Relaxed structures: VPd2Cu

In VPd2Cu, every Cu atom was replaced by Zn, Ag or Au. Each began in the structure of VPd2Cu, and the atoms and the lattice relaxed within its symmetry.

VPd2Cu (started in I4/mmm), spin-polarized, relaxed in r2SCAN:
{"group": "Fmmm", "cell": {"a": 5.44, "b": 5.443, "c": 7.442}, "sites": [["Cu", "4b", 0, 0, 0.5], ["Pd", "8f", 0.25, 0.25, 0.25], ["V", "4a", 0, 0, 0]]}

VPd2Ag (Fmmm), spin-polarized, relaxed in r2SCAN:
{"group": "Fmmm", "cell": {"a": 5.622, "b": 5.627, "c": 7.698}, "sites": [["Ag", "4b", 0, 0, 0.5], ["Pd", "8f", 0.25, 0.25, 0.25], ["V", "4a", 0, 0, 0]]}

VPd2Au (Fmmm), spin-polarized, relaxed in r2SCAN:
{"group": "Fmmm", "cell": {"a": 5.568, "b": 5.571, "c": 7.874}, "sites": [["Au", "4b", 0, 0, 0.5], ["Pd", "8f", 0.25, 0.25, 0.25], ["V", "4a", 0, 0, 0]]}

VPd2Au (Fmmm), spin-polarized, relaxed in HSE06:
{"group": "Fmmm", "cell": {"a": 5.667, "b": 5.675, "c": 7.722}, "sites": [["Au", "4b", 0, 0, 0.5], ["Pd", "8f", 0.25, 0.25, 0.25], ["V", "4a", 0, 0, 0]]}

VPd2Ag (I4/mmm), held on the lattice of VPd2Cu, spin-polarized, relaxed in PBEsol:
{"group": "I4/mmm", "cell": {"a": 3.799, "c": 7.389}, "sites": [["Ag", "2b", 0, 0, 0.5], ["Pd", "4d", 0, 0.5, 0.25], ["V", "2a", 0, 0, 0]]}

VPd2Ag (started in I4/mmm), held on the lattice of VPd2Cu, spin-polarized, relaxed in r2SCAN:
{"group": "Fmmm", "cell": {"a": 5.44, "b": 5.443, "c": 7.442}, "sites": [["Ag", "4b", 0, 0, 0.5], ["Pd", "8f", 0.25, 0.25, 0.25], ["V", "4a", 0, 0, 0]]}
